Relaxed surfaces of SiC (P63mc)

Miller indices refer to the conventional cell with roughly a = 3.0 Å, c = 5.0 Å. A slab's termination, or an adsorbate's site, needn't be the most stable one. Unless it was free, the lattice is the bulk crystal's, which may come from another functional.

A (10-10) slab (12 C and 12 Si atoms), relaxed in r2SCAN+rVV10:
24
Lattice="3.049 0 0 0 4.9981 0 0 0 27.8029" pbc="T T F"
C 1.525 1.825 6.854
Si 1.525 0.111 7.027
Si 0 2.45 7.602
C 0 4.324 7.651
Si 0 0.019 9.477
C 0 1.889 9.453
Si 1.525 2.492 10.338
C 1.525 4.379 10.344
Si 1.525 0.007 12.125
C 1.525 1.886 12.123
Si 0 2.502 13.013
C 0 4.384 13.013
Si 0 0.003 14.79
C 0 1.885 14.79
Si 1.525 2.506 15.678
C 1.525 4.385 15.68
C 1.525 1.88 17.459
Si 1.525 4.992 17.465
Si 0 2.518 18.326
C 0 4.388 18.35
C 0 1.825 20.152
Si 0 4.949 20.201
Si 1.525 2.61 20.776
C 1.525 4.324 20.949

A (21-30) slab (22 C and 22 Si atoms), relaxed in r2SCAN+rVV10:
44
Lattice="4.9981 0 0 0 8.067 0 0 0 24.033" pbc="T T F"
C 1.808 6.311 6.815
Si 0.087 6.185 7.016
C 4.307 4.596 7.168
Si 2.58 4.791 7.315
C 1.836 1.142 7.875
Si 0.115 1.082 8.047
Si 2.462 7.518 8.05
C 4.339 7.498 8.082
C 1.858 4.01 8.818
Si 4.983 4.01 8.78
Si 2.48 2.286 9.128
C 4.353 2.301 9.171
Si 0.014 6.899 9.835
C 1.892 6.915 9.813
Si 2.501 5.188 10.167
C 4.383 5.167 10.159
C 1.886 1.74 10.847
Si 0.011 1.728 10.861
Si 2.497 0.001 11.164
C 4.384 8.06 11.171
Si 0.002 4.613 11.843
C 1.882 4.608 11.843
Si 2.501 2.878 12.19
C 4.381 2.883 12.19
C 1.885 7.498 12.862
Si 4.996 7.49 12.869
Si 2.51 5.763 13.172
C 4.385 5.751 13.186
Si 0.002 2.303 13.866
C 1.884 2.324 13.874
Si 2.513 0.592 14.198
C 4.391 0.576 14.22
C 1.854 5.189 14.862
Si 4.979 5.205 14.905
C 4.357 3.481 15.215
Si 2.484 3.481 15.253
Si 2.614 6.408 15.986
Si 4.961 8.04 15.983
C 1.84 8.06 15.951
C 4.335 6.349 16.158
Si 0.081 2.7 16.718
C 1.808 2.895 16.865
Si 2.586 1.306 17.017
C 4.307 1.18 17.218

A (11-20) slab (14 C and 14 Si atoms), relaxed in r2SCAN+rVV10:
28
Lattice="4.9981 0 0 0 5.2811 0 0 0 22.8671" pbc="T T F"
C 4.313 1.765 6.83
C 1.814 3.516 6.83
Si 2.586 1.925 7.011
Si 0.087 3.357 7.011
C 1.86 0.872 8.34
Si 4.983 0.877 8.304
Si 2.484 4.404 8.304
C 4.359 4.409 8.34
C 4.385 1.747 9.889
Si 2.504 1.766 9.899
Si 0.005 3.515 9.899
C 1.886 3.534 9.889
C 1.881 0.884 11.434
Si 4.997 0.882 11.434
Si 2.498 4.399 11.434
C 4.38 4.397 11.434
C 4.385 1.747 12.978
Si 2.504 1.766 12.968
Si 0.005 3.515 12.968
C 1.886 3.534 12.978
C 1.86 0.872 14.527
C 4.359 4.409 14.527
Si 4.983 0.877 14.563
Si 2.484 4.404 14.563
Si 2.586 1.925 15.856
Si 0.087 3.357 15.856
C 4.313 1.765 16.037
C 1.814 3.516 16.037

A (10-10) slab (16 C and 16 Si atoms), relaxed in r2SCAN+rVV10 with the first 8 atoms held:
32
Lattice="3.049 0 0 0 4.9981 0 0 0 33.084" pbc="T T F"
Si 0 0 14.782
C 0 1.88 14.782
Si 1.525 2.499 15.662
C 1.525 4.379 15.662
Si 1.525 0 17.422
C 1.525 1.88 17.422
Si 0 2.499 18.302
C 0 4.379 18.302
C 1.525 1.819 6.843
Si 1.525 0.105 7.017
Si 0 2.443 7.592
C 0 4.318 7.641
C 0 1.883 9.442
Si 0 0.013 9.467
Si 1.525 2.486 10.328
C 1.525 4.373 10.334
Si 1.525 0.001 12.115
C 1.525 1.88 12.112
Si 0 2.495 13.003
C 0 4.378 13.004
C 0 1.879 20.08
Si 0 4.994 20.081
Si 1.525 2.5 20.969
C 1.525 4.379 20.972
C 1.525 1.874 22.75
Si 1.525 4.985 22.756
Si 0 2.512 23.617
C 0 4.382 23.642
C 0 1.819 25.443
Si 0 4.942 25.492
Si 1.525 2.604 26.067
C 1.525 4.318 26.241
